Relaxed point defects in CdAlON (Pca21)

Each is one defect in a periodic cell, named by the atoms that it adds and removes. Nearby atoms may have rearranged, and its site needn't be the most stable one. Unless it was free, the lattice is the bulk crystal's, which may come from another functional.

One N vacancy (Al16Cd16N15O16, charge +3), relaxed in r2SCAN:
63
Lattice="-5.6965 -6.8236 5.2339 5.6965 -6.8236 5.2339 -5.6965 6.8236 5.2339" pbc="T T T"
Cd -0.358 -1.042 2.6
O -2.611 -1.037 2.902
N -2.219 -3.969 3.312
N 0.623 -2.829 3.331
Cd -5.244 -5.825 5.178
Cd 0.391 -5.784 5.2
Al -2.317 -4.168 5.154
Al 3.311 -4.131 5.153
Al -5.188 -2.689 5.193
Al 0.499 -2.679 5.193
Cd -2.435 -0.988 5.159
Al -2.356 2.706 5.187
Al -5.187 4.137 5.184
Cd -5.337 1.032 5.338
O -3.084 1.08 5.494
O -5.91 5.767 5.536
O -3.041 -5.763 5.565
O 2.611 -5.737 5.613
O -0.239 -1.07 5.597
O -5.92 -1.107 5.668
N -6.319 -4.016 5.876
N -3.471 -2.837 5.902
N 2.211 -2.844 5.933
N -6.337 2.869 5.937
N -3.477 3.992 5.939
N -0.637 -3.989 5.953
Al -6.476 -4.466 7.606
Al -2.906 -2.632 7.594
Al -3.375 -9.502 7.805
Al 2.374 -9.485 7.817
Al -0.486 -4.158 7.813
Cd -3.234 1.059 7.805
Al -6.202 2.715 7.797
Cd -3.224 -5.792 7.852
Cd 2.347 -5.799 7.908
Cd -0.289 -0.999 7.896
Cd -6.178 -0.947 7.89
Cd -0.469 -7.821 8.084
O -5.451 1.101 8.144
O -2.651 -7.877 8.186
O 0.166 -5.782 8.22
O -5.457 -5.728 8.21
O -8.374 -1.051 8.163
O -2.628 -1.031 8.18
N -2.236 -10.798 8.545
N 0.62 -9.625 8.516
N -7.907 -3.947 8.549
N -2.226 -3.978 8.561
N 0.63 -2.866 8.556
O -5.866 -1.165 10.184
Al -2.334 -4.118 10.427
Cd -2.524 -7.834 10.517
Cd -5.311 -5.815 10.522
Cd -8.195 -1.028 10.472
Cd -2.444 -0.98 10.493
O -3.076 -5.729 10.757
Al -5.217 -2.65 10.825
N -6.349 -3.995 11.188
N -3.464 -2.809 11.163
Al -3.378 -9.493 13.018
Cd -3.215 -5.765 13.06
Al -6.235 -4.149 13.07
O -5.454 -5.731 13.391

One Cd vacancy (Al16Cd15N16O16, charge -1, atomic moments summing to 0.7 μB), loosely relaxed in r2SCAN:
63
Lattice="-5.6965 -6.8236 5.2339 5.6965 -6.8236 5.2339 -5.6965 6.8236 5.2339" pbc="T T T"
Cd -0.332 -0.982 2.497
O -2.612 -1.07 2.933
N -2.208 -3.961 3.309
N 0.623 -2.823 3.304
Al 3.324 -4.162 5.145
Al -2.309 -4.138 5.175
Al -5.137 -2.685 5.152
Al 0.519 -2.663 5.175
Cd -2.392 -1.048 5.245
Cd -5.304 1.004 5.229
Al -2.342 2.692 5.17
Al -5.206 4.108 5.18
Cd 0.345 -5.79 5.251
O -2.901 -5.768 5.526
O 2.612 -5.759 5.547
O -3.055 1.056 5.533
O -5.934 5.697 5.502
O -5.916 -1.099 5.55
O -0.192 -1.069 5.595
N -0.604 -3.948 5.93
N -3.462 -2.853 5.929
N 2.248 -2.841 5.914
N -6.326 2.795 5.923
N -3.494 3.954 5.933
N -6.386 -3.87 5.98
Cd -3.305 -5.781 7.722
Al -3.364 -9.518 7.795
Al 2.35 -9.509 7.782
Cd -0.416 -7.865 7.836
Al -0.521 -4.139 7.79
Al -3.348 -2.692 7.798
Cd -3.217 1.011 7.843
Al -6.206 2.693 7.791
Cd 2.463 -5.812 7.856
Al -6.197 -4.146 7.863
Cd -6.105 -1.01 7.868
Cd -0.331 -0.988 8.027
O -2.647 -7.891 8.167
O 0.213 -5.77 8.152
O -5.489 -5.737 8.229
O -8.337 -1.082 8.156
O -2.621 -1.076 8.156
O -5.462 1.076 8.174
N -2.213 -10.815 8.533
N 0.632 -9.67 8.533
N -7.927 -3.989 8.534
N -2.235 -4.011 8.543
N 0.636 -2.88 8.546
N -5.066 -2.818 8.534
Al -2.349 -4.16 10.418
Al -5.185 -2.663 10.404
Cd -2.488 -7.811 10.477
Cd -8.243 -1.029 10.486
Cd -2.411 -1.022 10.477
Cd -5.305 -5.789 10.586
O -5.927 -1.055 10.772
O -3.066 -5.753 10.853
N -6.347 -3.92 11.134
N -3.475 -2.833 11.149
Al -3.367 -9.522 13.021
Al -6.203 -4.136 12.998
O -5.492 -5.751 13.153
Cd -3.307 -5.786 13.266

One Al vacancy (Al15Cd16N16O16, charge -3), loosely relaxed in r2SCAN:
63
Lattice="-5.6965 -6.8236 5.2339 5.6965 -6.8236 5.2339 -5.6965 6.8236 5.2339" pbc="T T T"
Cd -0.455 -1.044 2.573
O -2.648 -1.083 3.031
N -2.174 -4.031 3.343
N 0.619 -2.815 3.31
Cd 0.423 -5.605 5.213
Al 3.34 -4.154 5.213
Al -2.327 -4.118 5.194
Al -5.184 -2.68 5.231
Al 0.517 -2.592 5.178
Cd -5.443 0.924 5.185
Al -2.389 2.655 5.168
Al -5.211 4.122 5.17
Cd -5.33 -5.843 5.337
Cd -2.36 -0.978 5.293
O -3.239 1.046 5.408
O -0.119 -0.946 5.542
O -5.979 5.715 5.524
O 2.632 -5.769 5.604
O -3.086 -5.707 5.611
O -5.934 -1.112 5.653
N -6.345 -4.006 5.901
N -0.633 -3.855 5.942
N -3.428 -2.797 5.879
N 2.21 -2.838 5.935
N -6.276 2.788 5.913
N -3.516 3.977 5.932
Cd -0.28 -8.025 7.493
Cd -3.188 1.06 7.714
Al -3.355 -9.519 7.8
Al 2.356 -9.547 7.846
Al -6.202 -4.128 7.77
Al -0.492 -4.121 7.786
Al -3.348 -2.697 7.758
Cd -0.347 -0.986 7.848
Al -6.182 2.677 7.778
Cd -3.189 -5.807 7.898
Cd 2.425 -5.824 7.918
O -2.582 -7.919 8.147
O -5.477 -5.791 8.093
O 0.176 -5.782 8.092
O -2.601 -1.05 8.11
O -5.417 1.086 8.144
O -8.339 -1.063 8.163
Cd -5.982 -1.091 8.252
N -5.005 -2.947 8.386
N -7.924 -3.994 8.53
N -2.182 -3.967 8.538
N 0.644 -2.837 8.542
N -2.269 -10.811 8.611
N 0.621 -9.684 8.586
Cd -5.176 -5.4 10.376
Al -2.303 -4.1 10.414
Cd -2.774 -1.092 10.424
Cd -2.396 -7.894 10.461
Cd -8.226 -1.024 10.489
O -6.096 -0.717 10.628
O -2.989 -5.775 10.724
N -3.322 -2.904 11.291
N -6.584 -4.258 11.36
Al -3.344 -9.507 13.029
Cd -3.217 -5.793 13.044
Al -6.226 -4.191 13.111
O -5.412 -5.765 13.555

One Al vacancy (Al15Cd16N16O16, charge -2, atomic moments summing to 0.7 μB), loosely relaxed in r2SCAN:
63
Lattice="-5.6965 -6.8236 5.2339 5.6965 -6.8236 5.2339 -5.6965 6.8236 5.2339" pbc="T T T"
Cd -0.441 -1.049 2.587
O -2.647 -1.084 3.005
N -2.199 -4.001 3.334
N 0.623 -2.819 3.316
Cd 0.429 -5.622 5.221
Al -2.338 -4.121 5.192
Al 3.351 -4.137 5.216
Al -5.193 -2.665 5.202
Al 0.514 -2.613 5.181
Cd -5.436 0.935 5.202
Al -2.387 2.653 5.182
Al -5.209 4.121 5.178
Cd -5.322 -5.824 5.32
Cd -2.391 -0.989 5.275
O -3.227 1.042 5.43
O -5.961 5.73 5.532
O -3.091 -5.711 5.601
O 2.647 -5.749 5.614
O -0.152 -0.979 5.55
O -5.926 -1.109 5.696
N -6.328 -3.981 5.934
N -0.642 -3.872 5.943
N -3.459 -2.809 5.91
N 2.211 -2.835 5.938
N -6.293 2.798 5.916
N -3.513 3.973 5.941
Cd -0.295 -8.003 7.472
Cd -3.192 1.067 7.735
Al -3.352 -9.521 7.808
Al 2.339 -9.533 7.803
Al -6.244 -4.194 7.789
Al -0.49 -4.134 7.788
Al -3.26 -2.686 7.768
Al -6.194 2.692 7.781
Cd -3.181 -5.827 7.89
Cd 2.412 -5.826 7.923
Cd -0.331 -0.987 7.856
O -5.466 -5.795 8.127
O 0.173 -5.793 8.103
O -2.591 -1.042 8.128
O -5.419 1.105 8.142
O -2.573 -7.924 8.152
O -8.343 -1.068 8.162
Cd -6.041 -1.02 8.219
N -5.01 -2.91 8.287
N -7.931 -3.992 8.544
N -2.183 -3.99 8.544
N 0.637 -2.844 8.548
N -2.245 -10.809 8.608
N 0.618 -9.665 8.564
Cd -5.212 -5.565 10.437
Al -2.313 -4.119 10.414
Cd -2.393 -7.89 10.465
Cd -2.657 -1.052 10.458
Cd -8.235 -1.028 10.493
O -6.093 -0.745 10.576
O -2.999 -5.781 10.741
N -3.355 -2.876 11.219
N -6.538 -4.227 11.313
Al -3.354 -9.51 13.032
Cd -3.212 -5.79 13.061
Al -6.219 -4.179 13.082
O -5.418 -5.756 13.541

One interstitial O atom (Al16Cd16N16O17, charge -1, atomic moments summing to 0.8 μB), loosely relaxed in r2SCAN:
65
Lattice="-5.6965 -6.8236 5.2339 5.6965 -6.8236 5.2339 -5.6965 6.8236 5.2339" pbc="T T T"
Cd -0.364 -1.066 2.571
O -2.595 -1.097 2.912
N -2.23 -3.975 3.288
N 0.636 -2.861 3.296
Al -2.4 -4.142 5.143
Al 0.545 -2.665 5.146
Al -5.185 4.102 5.133
Cd -5.469 -5.821 5.17
Cd 0.376 -5.799 5.203
Al 3.345 -4.117 5.166
Al -5.2 -2.676 5.177
Cd -2.456 -1.029 5.225
Al -2.319 2.712 5.172
O -3.299 -5.707 5.312
Cd -5.254 1.006 5.43
O 2.618 -5.75 5.53
O -0.208 -1.067 5.518
O -5.952 5.716 5.502
O -5.92 -1.087 5.633
O -2.984 1.076 5.601
N -6.345 -3.976 5.909
N -0.677 -3.868 5.897
N -3.485 -2.827 5.913
N 2.222 -2.836 5.927
N -6.319 2.848 5.945
N -3.464 4.014 5.906
O -1.196 -5.948 6.818
Al -3.357 -9.515 7.781
Al 2.327 -9.519 7.78
Cd -0.342 -7.745 7.825
Cd -3.274 -5.807 7.78
Al -0.542 -4.365 7.779
Al -6.2 -4.148 7.769
Al -3.335 -2.724 7.784
Cd -0.382 -1.105 7.835
Al -6.221 2.693 7.795
Cd 2.572 -5.808 7.865
Cd -6.109 -1.076 7.948
Cd -3.201 1.01 7.884
O -5.514 -5.788 8.137
O -2.666 -7.921 8.223
O -8.352 -1.087 8.196
O -2.631 -1.087 8.155
O -5.481 1.065 8.156
N -2.224 -10.806 8.534
N 0.603 -9.62 8.53
O 0.506 -5.726 8.496
N -7.887 -3.964 8.542
N -5.034 -2.908 8.509
N 0.599 -2.919 8.505
N -2.226 -4 8.568
Al -2.322 -4.159 10.417
Al -5.156 -2.739 10.367
Cd -2.437 -7.841 10.486
Cd -5.298 -5.796 10.465
Cd -2.505 -1.055 10.456
O -5.846 -1.127 10.613
Cd -8.115 -0.929 10.565
O -3.068 -5.763 10.826
N -6.31 -3.981 11.144
N -3.472 -2.872 11.158
Al -3.377 -9.53 13.038
Al -6.216 -4.113 13.005
Cd -3.274 -5.815 13.148
O -5.544 -5.769 13.335

One interstitial N atom (Al16Cd16N17O16, charge +3), loosely relaxed in r2SCAN:
65
Lattice="-5.6965 -6.8236 5.2339 5.6965 -6.8236 5.2339 -5.6965 6.8236 5.2339" pbc="T T T"
Cd -0.321 -1.073 2.614
O -2.562 -1.076 2.941
N -2.196 -4.034 3.302
N 0.626 -2.879 3.334
Al -2.321 -4.195 5.135
Al 3.306 -4.16 5.148
Al -5.192 -2.707 5.063
Cd -5.279 -5.87 5.245
Al 0.492 -2.714 5.187
Cd -2.382 -0.998 5.176
Cd -5.218 1.089 5.199
Al -2.326 2.672 5.186
Al -5.179 4.112 5.192
Cd 0.366 -5.827 5.306
O -3.06 -5.782 5.531
O -0.166 -1.06 5.545
O -3.036 1.047 5.539
O 2.623 -5.785 5.554
O -5.914 5.72 5.562
N -6.322 -4 5.834
N -3.487 -2.85 5.833
N -6.316 2.805 5.942
N -3.472 3.944 5.921
N -0.671 -3.966 5.97
N 2.2 -2.888 5.952
Cd -6.481 -0.584 7.425
Al -2.836 -2.677 7.511
Al -6.416 -4.404 7.601
Al -3.393 -9.546 7.778
Al 2.463 -9.512 7.825
Cd 2.428 -5.86 7.837
Cd -3.231 -5.784 7.802
Al -0.465 -4.163 7.818
Cd -0.22 -1.031 7.843
Cd -3.225 0.995 7.84
Al -6.181 2.674 7.804
Cd -0.557 -7.743 8.121
O -5.466 -5.766 8.133
O -2.496 -1.076 8.084
O -2.751 -7.891 8.159
O 0.255 -5.752 8.178
O -8.395 -1.085 8.21
O -5.435 1.065 8.238
N 0.619 -9.651 8.339
N -5.292 -2.958 8.412
N -2.264 -10.82 8.548
N -7.911 -4.016 8.537
N -2.21 -4.01 8.552
N 0.64 -2.879 8.569
N -4.872 -2.025 8.907
Cd -2.68 -7.877 10.406
Cd -5.301 -5.776 10.443
Al -2.323 -4.155 10.426
Cd -2.428 -1.033 10.432
Cd -8.151 -1.062 10.511
O -0.251 -7.908 10.605
O -3.062 -5.767 10.794
O -5.956 -1.065 11.035
N -6.341 -4.041 11.212
N -3.413 -2.835 11.182
Al -5.211 -2.625 11.35
Al -3.371 -9.547 13.04
Cd -3.324 -5.761 13.089
Al -6.29 -4.237 13.083
O -5.499 -5.778 13.465

One interstitial N atom (Al16Cd16N17O16, charge -3), loosely relaxed in r2SCAN:
65
Lattice="-5.6965 -6.8236 5.2339 5.6965 -6.8236 5.2339 -5.6965 6.8236 5.2339" pbc="T T T"
Cd -0.353 -1.093 2.596
O -2.601 -1.082 2.917
N -2.22 -3.94 3.263
N 0.604 -2.906 3.311
O -3.366 -5.636 5.116
Al -2.358 -4.133 5.131
Al -5.174 4.123 5.134
Cd -5.494 -5.837 5.164
Al 3.329 -4.11 5.159
Al -5.187 -2.688 5.188
Al 0.524 -2.651 5.161
Cd -2.428 -1.02 5.232
Al -2.315 2.742 5.178
Cd 0.286 -5.771 5.277
Cd -5.239 1.012 5.41
O 2.631 -5.752 5.502
O -0.171 -0.997 5.482
O -5.983 5.715 5.525
O -2.955 1.097 5.62
O -5.886 -1.092 5.651
N -6.359 -3.977 5.897
N -0.671 -3.808 5.9
N 2.208 -2.857 5.949
N -3.47 -2.819 5.895
N -6.296 2.86 5.941
N -3.451 4.049 5.926
N -1.316 -6.216 6.832
Al -0.572 -4.419 7.721
Al -3.399 -9.522 7.822
Al 2.326 -9.506 7.779
Cd -3.24 -5.857 7.813
Cd 2.564 -5.799 7.823
Al -6.199 -4.179 7.751
Al -3.305 -2.754 7.761
Cd -0.382 -1.12 7.798
Al -6.23 2.679 7.786
Cd -0.408 -7.768 7.917
Cd -3.236 1.011 7.909
Cd -6.078 -1.102 7.993
O -5.519 -5.816 8.116
O -2.639 -1.09 8.126
O -5.483 1.063 8.111
O -8.33 -1.099 8.171
N -2.228 -10.809 8.527
N 0.601 -9.62 8.539
O -2.892 -7.974 8.472
O 0.557 -5.641 8.501
N -7.874 -3.966 8.545
N -4.988 -3.009 8.459
N 0.605 -2.886 8.517
N -2.197 -3.974 8.593
Al -5.114 -2.754 10.306
O -5.693 -1.115 10.293
Cd -5.258 -5.749 10.448
Al -2.296 -4.143 10.427
Cd -2.541 -1.051 10.427
Cd -2.427 -7.83 10.611
Cd -8.024 -0.855 10.687
O -3.048 -5.732 10.876
N -6.298 -3.936 11.136
N -3.464 -2.871 11.162
Al -6.223 -4.1 12.995
Al -3.378 -9.531 13.053
Cd -3.282 -5.819 13.211
O -5.583 -5.765 13.303

One interstitial N atom (Al16Cd16N17O16, charge +2, atomic moments summing to 0.7 μB), loosely relaxed in r2SCAN:
65
Lattice="-5.6965 -6.8236 5.2339 5.6965 -6.8236 5.2339 -5.6965 6.8236 5.2339" pbc="T T T"
Cd -0.363 -1.084 2.591
O -2.609 -1.08 2.883
N -2.199 -4.002 3.287
N 0.637 -2.854 3.328
Al -2.305 -4.163 5.136
Cd -2.377 -0.993 5.14
Cd -5.288 -5.836 5.244
Al 3.354 -4.148 5.191
Al -5.165 -2.695 5.165
Al 0.52 -2.711 5.186
Cd -5.299 1.055 5.209
Al -2.368 2.654 5.214
Al -5.185 4.113 5.184
Cd 0.396 -5.819 5.271
O -3.059 -5.751 5.542
O -5.943 -1.082 5.484
O -3.093 1.036 5.536
O -5.914 5.733 5.539
O 2.647 -5.773 5.578
O -0.172 -1.078 5.559
N -3.421 -2.816 5.84
N -6.297 -3.995 5.935
N -0.628 -3.99 5.938
N -6.336 2.829 5.929
N -3.486 3.951 5.942
N 2.228 -2.864 5.953
Al -2.963 -2.58 7.58
Cd -6.406 -0.654 7.595
Al -6.367 -4.392 7.713
Al -3.367 -9.532 7.802
Al 2.362 -9.526 7.803
Cd -3.22 -5.777 7.829
Cd 2.383 -5.847 7.85
Al -0.496 -4.155 7.795
Cd -3.185 1.021 7.848
Al -6.183 2.701 7.793
Cd -0.186 -1.022 7.859
Cd -0.441 -7.853 7.979
O -2.671 -7.885 8.138
O -2.397 -1.013 8.122
O -5.467 -5.816 8.185
O 0.186 -5.775 8.174
O -8.402 -1.084 8.224
O -5.407 1.112 8.21
N -4.793 -2.148 8.26
N 0.635 -9.68 8.524
N -2.23 -3.957 8.535
N -2.23 -10.802 8.582
N -7.932 -4.025 8.568
N 0.646 -2.899 8.563
N -5.388 -3.047 8.821
Cd -2.567 -7.875 10.402
Al -2.341 -4.139 10.409
Cd -5.302 -5.807 10.494
Cd -8.196 -1.037 10.534
Cd -2.452 -1.044 10.452
O -3.06 -5.765 10.767
Al -5.277 -2.691 10.805
O -5.96 -1.073 10.872
N -6.382 -4.068 11.248
N -3.491 -2.854 11.155
Al -3.365 -9.546 13.043
Cd -3.277 -5.76 13.078
Al -6.233 -4.173 13.105
O -5.46 -5.753 13.455

One interstitial N atom (Al16Cd16N17O16, charge -2, atomic moments summing to 0.8 μB), loosely relaxed in r2SCAN:
65
Lattice="-5.6965 -6.8236 5.2339 5.6965 -6.8236 5.2339 -5.6965 6.8236 5.2339" pbc="T T T"
Cd -0.371 -1.089 2.589
O -2.609 -1.075 2.911
N -2.21 -3.937 3.261
N 0.631 -2.876 3.309
O -3.342 -5.651 5.144
Al -2.371 -4.128 5.117
Al -5.176 4.117 5.136
Cd -5.487 -5.83 5.157
Al 3.339 -4.109 5.16
Al -5.186 -2.686 5.189
Al 0.524 -2.677 5.162
Cd -2.45 -1.009 5.226
Al -2.315 2.74 5.177
Cd 0.342 -5.797 5.253
Cd -5.245 1.008 5.433
O 2.636 -5.752 5.508
O -0.199 -1.048 5.507
O -5.964 5.719 5.517
O -5.899 -1.093 5.638
O -2.967 1.101 5.617
N -6.35 -3.98 5.901
N -0.656 -3.907 5.889
N 2.21 -2.852 5.94
N -3.463 -2.818 5.898
N -6.303 2.858 5.942
N -3.452 4.049 5.922
N -1.349 -6.157 6.854
Al -3.368 -9.507 7.812
Al 2.333 -9.506 7.772
Cd -3.309 -5.814 7.817
Cd 2.557 -5.792 7.837
Al -0.56 -4.393 7.759
Al -6.204 -4.168 7.758
Al -3.313 -2.74 7.767
Cd -0.378 -1.114 7.82
Al -6.211 2.689 7.789
Cd -0.347 -7.771 7.88
Cd -3.216 1.014 7.905
Cd -6.091 -1.09 7.984
O -5.537 -5.812 8.138
O -2.632 -1.089 8.138
O -5.471 1.067 8.125
O -8.343 -1.096 8.18
O -2.752 -7.94 8.38
N -2.218 -10.802 8.53
N 0.61 -9.624 8.535
O 0.515 -5.695 8.502
N -7.884 -3.965 8.545
N -5.002 -2.977 8.465
N 0.598 -2.91 8.512
N -2.211 -3.987 8.587
Al -5.127 -2.745 10.313
Al -2.309 -4.147 10.429
O -5.761 -1.109 10.359
Cd -2.515 -1.052 10.435
Cd -5.29 -5.78 10.479
Cd -2.438 -7.831 10.586
Cd -8.066 -0.872 10.659
O -3.066 -5.74 10.859
N -6.299 -3.942 11.137
N -3.47 -2.861 11.154
Al -3.38 -9.53 13.047
Al -6.216 -4.105 12.994
Cd -3.269 -5.812 13.196
O -5.566 -5.768 13.304

One interstitial Al atom (Al17Cd16N16O16, charge +3), loosely relaxed in r2SCAN:
65
Lattice="-5.6965 -6.8236 5.2339 5.6965 -6.8236 5.2339 -5.6965 6.8236 5.2339" pbc="T T T"
Cd -0.377 -1.056 2.661
O -2.627 -1.088 2.936
N -2.222 -4.02 3.311
N 0.61 -2.926 3.345
Cd 1.055 -5.356 4.602
Al -2.291 -4.121 5.156
Al -5.101 -2.726 5.227
Al 0.532 -2.678 5.2
Cd -2.445 -1.073 5.2
Al -2.345 2.675 5.156
Al -5.202 4.098 5.184
Cd -5.404 -5.834 5.275
Cd -5.33 1.012 5.371
O -3.069 1.027 5.425
O -5.904 -1.098 5.481
O -0.221 -1.108 5.591
O -5.851 5.738 5.582
O 2.858 -5.752 5.653
O -2.559 -5.869 5.763
N -0.518 -4.175 5.897
N 2.243 -2.881 5.912
N -6.387 2.849 5.873
N -6.221 -3.981 5.992
N -3.404 -2.884 5.966
N -3.522 3.887 5.964
Al -0.829 -6.062 6.263
Cd -2.983 0.982 7.644
Al -6.249 2.693 7.72
Al -3.375 -9.555 7.82
Al 2.341 -9.523 7.797
Al -3.382 -2.669 7.833
Cd -6.114 -1.031 7.834
O -0.062 -5.875 7.893
Cd 2.441 -5.831 7.901
Al -6.202 -4.124 7.86
Al -0.545 -4.077 7.867
Cd -0.379 -1.049 7.887
O -5.44 1.061 7.898
Cd -3.347 -5.803 8.047
O -8.364 -1.071 8.12
Cd -0.492 -8.062 8.214
O -2.693 -7.913 8.2
O -5.535 -5.769 8.234
O -2.619 -1.069 8.203
N -7.937 -3.987 8.538
N -2.256 -3.971 8.543
N -2.211 -10.838 8.583
N 0.686 -9.768 8.605
N 0.642 -2.873 8.55
N -5.1 -2.782 8.602
Al -2.408 -4.107 10.404
Cd -8.325 -1.188 10.357
Al -2.202 -10.923 10.466
Cd -5.388 -5.776 10.531
Al -5.233 -2.571 10.468
Cd -2.421 -1.057 10.509
Cd -2.524 -7.823 10.55
O -3.13 -5.736 10.759
O -5.99 -0.823 10.864
N -6.358 -3.912 11.192
N -3.523 -2.806 11.177
Al -3.362 -9.545 13.005
Al -6.187 -4.155 13.048
Cd -3.268 -5.788 13.054
O -5.49 -5.786 13.432

O in place of one Cd atom (Al16Cd15N16O17, charge +2), loosely relaxed in r2SCAN:
64
Lattice="-5.6965 -6.8236 5.2339 5.6965 -6.8236 5.2339 -5.6965 6.8236 5.2339" pbc="T T T"
Cd -0.363 -0.998 2.556
O -2.629 -1.067 2.997
N -2.221 -3.948 3.328
N 0.63 -2.834 3.345
Al 2.957 -4.186 4.989
Al -4.977 -2.42 5.002
O -5.308 -5.527 5.185
Al -2.318 -4.128 5.179
Al 0.48 -2.651 5.203
Cd -5.374 1.038 5.235
Al -2.421 2.693 5.182
Al -5.224 4.129 5.191
Cd 0.256 -5.798 5.257
Cd -2.337 -0.99 5.28
O 2.56 -5.778 5.543
O -3.115 1.063 5.523
O -2.958 -5.736 5.583
O -5.963 -1.112 5.572
O -0.191 -1.064 5.648
O -5.961 5.725 5.56
N -5.783 -4.579 5.658
N -3.491 -2.842 5.93
N 2.23 -2.838 5.93
N -3.513 3.979 5.937
N -0.64 -3.938 5.955
N -6.345 2.839 5.95
Al -3.392 -9.475 7.78
Al 2.376 -9.495 7.77
Cd -0.477 -7.802 7.795
Cd -3.271 -5.773 7.815
Al -0.537 -4.115 7.818
Al -3.352 -2.675 7.811
Cd -3.272 0.997 7.786
Al -6.214 2.704 7.812
Cd 2.421 -5.831 7.864
Cd -6.142 -0.993 7.888
Cd -0.331 -0.974 8.04
O -2.616 -1.061 8.117
O -2.669 -7.879 8.181
O 0.19 -5.749 8.171
O -8.357 -1.076 8.156
O -5.482 1.083 8.187
O -5.475 -5.749 8.317
Al -6.184 -4.174 8.38
N -2.215 -10.808 8.507
N 0.603 -9.63 8.474
N -7.967 -4.001 8.526
N -2.249 -3.976 8.56
N 0.624 -2.856 8.563
N -5.063 -2.774 8.553
Al -2.352 -4.132 10.428
Al -5.175 -2.605 10.437
Cd -2.422 -1.021 10.441
Cd -2.52 -7.81 10.469
Cd -8.294 -1.002 10.469
Cd -5.252 -5.831 10.691
O -3.038 -5.743 10.85
O -5.987 -1.048 10.773
N -6.361 -3.934 11.056
N -3.484 -2.808 11.156
Al -6.22 -4.108 12.945
Al -3.386 -9.51 13.034
O -5.471 -5.707 13.132
Cd -3.238 -5.78 13.205

O in place of one Cd atom (Al16Cd15N16O17, charge +1, atomic moments summing to 0.7 μB), loosely relaxed in r2SCAN:
64
Lattice="-5.6965 -6.8236 5.2339 5.6965 -6.8236 5.2339 -5.6965 6.8236 5.2339" pbc="T T T"
Cd -0.322 -0.988 2.505
O -2.597 -1.071 2.927
N -2.212 -3.953 3.317
N 0.629 -2.827 3.317
Al 3.149 -4.18 5.103
Al -5.041 -2.548 5.099
Al -2.413 2.659 5.141
Al -2.305 -4.134 5.179
Al 0.507 -2.666 5.184
Cd -2.348 -1.047 5.231
Cd -5.338 0.989 5.245
Al -5.214 4.093 5.181
Cd 0.288 -5.802 5.259
O -5.729 -5.215 5.446
O -2.901 -5.758 5.542
O -3.062 1.035 5.521
O -5.915 5.69 5.511
O 2.576 -5.777 5.555
O -5.954 -1.126 5.588
O -0.186 -1.08 5.625
N -6.24 -4.157 5.883
N -0.61 -3.945 5.942
N -3.455 -2.836 5.933
N 2.247 -2.831 5.924
N -6.326 2.792 5.935
N -3.484 3.935 5.942
Cd -3.283 -5.772 7.741
Al -3.372 -9.509 7.801
Al 2.366 -9.503 7.773
Cd -0.443 -7.834 7.814
Al -0.526 -4.136 7.801
Al -3.328 -2.675 7.8
Cd -3.24 0.999 7.823
Al -6.205 2.694 7.802
Cd 2.427 -5.838 7.857
Cd -6.141 -0.987 7.895
Cd -0.33 -0.984 8.029
Al -6.186 -4.16 8.062
O -2.658 -7.888 8.158
O 0.203 -5.768 8.173
O -8.362 -1.077 8.175
O -2.605 -1.064 8.169
O -5.462 1.077 8.189
O -5.483 -5.738 8.367
N -2.21 -10.815 8.548
N 0.626 -9.643 8.522
N -7.941 -4.002 8.51
N -2.239 -3.999 8.549
N -5.064 -2.798 8.52
N 0.636 -2.878 8.554
Al -2.34 -4.158 10.417
Al -5.148 -2.607 10.388
Cd -2.511 -7.805 10.458
Cd -8.303 -1.016 10.494
Cd -2.388 -1.024 10.483
Cd -5.256 -5.833 10.628
O -5.967 -1.069 10.763
O -3.044 -5.752 10.861
N -6.395 -3.848 11.132
N -3.481 -2.838 11.146
O -5.492 -5.707 12.947
Al -3.382 -9.51 13.025
Al -6.218 -4.09 13.018
Cd -3.266 -5.781 13.247

O in place of one Cd atom (Al16Cd15N16O17, charge -1, atomic moments summing to 0.7 μB), loosely relaxed in r2SCAN:
64
Lattice="-5.6965 -6.8236 5.2339 5.6965 -6.8236 5.2339 -5.6965 6.8236 5.2339" pbc="T T T"
Cd -0.307 -0.951 2.465
O -2.593 -1.054 2.916
N -2.203 -3.945 3.317
N 0.621 -2.816 3.298
Al 3.128 -4.329 5.025
Al -5.05 -2.604 5.127
Cd 0.133 -5.832 5.211
Al -2.308 -4.099 5.182
Al 0.538 -2.681 5.176
Cd -2.293 -1.004 5.217
Cd -5.309 1.015 5.207
Al -2.332 2.687 5.169
Al -5.197 4.09 5.16
O 2.32 -5.86 5.436
O -2.882 -5.741 5.536
O -5.905 -1.083 5.543
O -3.059 1.057 5.507
O -5.925 5.677 5.477
O -0.12 -1.084 5.638
N -0.611 -3.932 5.932
N 2.281 -2.921 5.891
N -3.403 -2.767 5.93
N -6.318 2.803 5.918
N -3.491 3.953 5.911
N -5.979 -3.891 6.171
Cd -3.273 -5.778 7.741
Al -3.375 -9.515 7.766
Al 2.361 -9.498 7.786
Cd -0.425 -7.856 7.839
Cd 2.476 -5.798 7.772
Al -0.505 -4.137 7.783
Al -3.305 -2.66 7.808
Cd -3.27 0.969 7.788
Al -6.209 2.703 7.781
Cd -6.103 -1.043 7.856
Al -6.098 -4.154 8.033
O 0.223 -5.768 8.142
O -8.333 -1.098 8.117
Cd -0.284 -0.978 8.073
O -5.508 1.065 8.136
O -2.652 -7.9 8.164
O -2.562 -1.062 8.168
O -5.422 -5.76 8.36
N -2.255 -10.838 8.477
N 0.63 -9.662 8.531
N -7.881 -4.008 8.528
N -2.215 -4 8.546
N 0.672 -2.899 8.531
N -5.001 -2.774 8.601
Al -2.335 -4.159 10.42
Cd -2.478 -7.862 10.472
Al -5.174 -2.653 10.454
Cd -8.305 -1.014 10.462
Cd -2.408 -1.013 10.479
Cd -5.245 -5.802 10.663
O -6.005 -1.094 10.801
O -0.995 -11.764 10.901
O -3.002 -5.776 10.852
N -6.337 -3.936 11.14
N -3.461 -2.841 11.169
Al -3.331 -9.558 13
Al -6.209 -4.149 13.014
O -5.448 -5.744 13.14
Cd -3.263 -5.78 13.253
